Relaxed surfaces of Hf3TaN (Pm-3m)

Miller indices refer to the conventional cell with roughly a = 4.5 Å. A slab's termination, or an adsorbate's site, needn't be the most stable one. Unless it was free, the lattice is the bulk crystal's, which may come from another functional.

A (111) slab with H added as an adsorbate (1 H, 24 Hf, 8 N and 8 Ta atoms), relaxed in RPBE with the first 21 atoms held:
41
Lattice="6.3442 0 0 0 10.9884 0 0 0 25.36" pbc="T T F"
N 0 10.974 6.635
Hf 1.602 0.933 7.496
Hf 4.742 0.933 7.496
Hf 0 9.105 7.472
Hf 3.172 3.641 7.602
Hf 1.555 6.408 7.619
Hf 4.79 6.408 7.619
Ta 0 3.752 7.725
Ta 3.172 9.044 7.718
N 3.172 1.834 8.805
N 0 7.323 8.862
Ta 3.172 5.488 9.989
Hf 1.578 2.728 10.143
Hf 4.766 2.728 10.143
Hf 1.583 8.271 10.118
Hf 4.761 8.271 10.118
Hf 3.172 10.979 10.086
Ta 0 0.016 10.16
Hf 0 5.498 10.183
N 0 3.665 11.434
N 3.172 9.155 11.426
Ta 3.172 1.82 12.704
Hf 3.172 7.322 12.694
Hf 1.591 10.091 12.717
Hf 4.753 10.091 12.717
Hf 0 1.833 12.765
Hf 1.587 4.554 12.754
Hf 4.757 4.554 12.754
Ta 0 7.335 12.848
N 3.172 5.502 14.011
N 0 10.985 14.057
Ta 0 3.723 15.112
Ta 3.172 9.104 15.103
Hf 1.587 6.446 15.261
Hf 4.757 6.446 15.261
Hf 0 9.136 15.255
Hf 1.569 0.891 15.369
Hf 4.776 0.891 15.369
Hf 3.172 3.733 15.396
N 3.172 1.853 16.215
H 0 7.334 16.369

A (111) slab with H added as an adsorbate (1 H, 24 Hf, 8 N and 8 Ta atoms), relaxed in RPBE with the first 21 atoms held:
41
Lattice="6.3442 0 0 0 10.9884 0 0 0 25.36" pbc="T T F"
N 0 10.974 6.635
Hf 1.602 0.933 7.496
Hf 4.742 0.933 7.496
Hf 0 9.105 7.472
Hf 3.172 3.641 7.602
Hf 1.555 6.408 7.619
Hf 4.79 6.408 7.619
Ta 0 3.752 7.725
Ta 3.172 9.044 7.718
N 3.172 1.834 8.805
N 0 7.323 8.862
Ta 3.172 5.488 9.989
Hf 1.578 2.728 10.143
Hf 4.766 2.728 10.143
Hf 1.583 8.271 10.118
Hf 4.761 8.271 10.118
Hf 3.172 10.979 10.086
Ta 0 0.016 10.16
Hf 0 5.498 10.183
N 0 3.665 11.434
N 3.172 9.155 11.426
Ta 3.172 1.813 12.706
Hf 1.585 4.564 12.74
Hf 4.759 4.564 12.74
Hf 3.172 7.338 12.687
Hf 1.593 10.11 12.7
Hf 4.751 10.11 12.7
Hf 0 1.855 12.789
Ta 0 7.32 12.852
N 3.172 5.501 14.013
N 0 10.98 14.053
Ta 0 3.787 15.156
Hf 1.598 6.408 15.234
Hf 4.746 6.408 15.234
Ta 3.172 9.043 15.175
Hf 0 9.175 15.226
Hf 1.575 0.88 15.37
Hf 4.769 0.88 15.37
Hf 3.172 3.694 15.368
N 3.172 1.837 16.23
H 3.172 7.4 16.279

A (111) slab with H added as an adsorbate (1 H, 24 Hf, 8 N and 8 Ta atoms), relaxed in RPBE with the first 21 atoms held:
41
Lattice="6.3442 0 0 0 10.9884 0 0 0 25.36" pbc="T T F"
N 0 10.974 6.635
Hf 1.602 0.933 7.496
Hf 4.742 0.933 7.496
Hf 0 9.105 7.472
Hf 3.172 3.641 7.602
Hf 1.555 6.408 7.619
Hf 4.79 6.408 7.619
Ta 0 3.752 7.725
Ta 3.172 9.044 7.718
N 3.172 1.834 8.805
N 0 7.323 8.862
Ta 3.172 5.488 9.989
Hf 1.578 2.728 10.143
Hf 4.766 2.728 10.143
Hf 1.583 8.271 10.118
Hf 4.761 8.271 10.118
Hf 3.172 10.979 10.086
Ta 0 0.016 10.16
Hf 0 5.498 10.183
N 0 3.665 11.434
N 3.172 9.155 11.426
Ta 3.169 1.82 12.698
Hf 1.577 4.548 12.748
Hf 4.746 4.545 12.736
Hf 3.172 7.327 12.68
Hf 1.606 10.106 12.719
Hf 4.759 10.092 12.703
Hf 6.335 1.841 12.771
Ta 0.015 7.33 12.89
N 3.167 5.489 13.994
N 6.336 10.983 14.049
Ta 6.339 3.773 15.149
Hf 4.738 6.403 15.212
Ta 3.152 9.052 15.17
Hf 0.025 9.2 15.247
Hf 1.655 6.407 15.253
Hf 1.56 0.925 15.356
Hf 4.76 0.878 15.353
Hf 3.179 3.71 15.395
N 3.171 1.84 16.231
H 1.676 8.3 16.294

A (111) slab (24 Hf, 8 N and 8 Ta atoms), relaxed in RPBE with the first 21 atoms held:
40
Lattice="6.3442 0 0 0 10.9884 0 0 0 25.36" pbc="T T F"
N 0 10.974 6.635
Hf 1.602 0.933 7.496
Hf 4.742 0.933 7.496
Hf 0 9.105 7.472
Hf 3.172 3.641 7.602
Hf 1.555 6.408 7.619
Hf 4.79 6.408 7.619
Ta 0 3.752 7.725
Ta 3.172 9.044 7.718
N 3.172 1.834 8.805
N 0 7.323 8.862
Ta 3.172 5.488 9.989
Hf 1.578 2.728 10.143
Hf 4.766 2.728 10.143
Hf 1.583 8.271 10.118
Hf 4.761 8.271 10.118
Hf 3.172 10.979 10.086
Ta 0 0.016 10.16
Hf 0 5.498 10.183
N 0 3.665 11.434
N 3.172 9.155 11.426
Ta 3.172 1.817 12.701
Hf 1.588 4.55 12.742
Hf 4.756 4.55 12.742
Hf 3.172 7.324 12.679
Hf 1.595 10.093 12.717
Hf 4.749 10.093 12.717
Hf 0 1.842 12.772
Ta 0 7.328 12.871
N 3.172 5.5 13.999
N 0 10.986 14.054
Ta 0 3.782 15.144
Ta 3.172 9.072 15.145
Hf 1.617 6.413 15.242
Hf 4.727 6.413 15.242
Hf 0 9.178 15.252
Hf 1.57 0.897 15.362
Hf 4.774 0.897 15.362
Hf 3.172 3.717 15.387
N 3.172 1.847 16.219
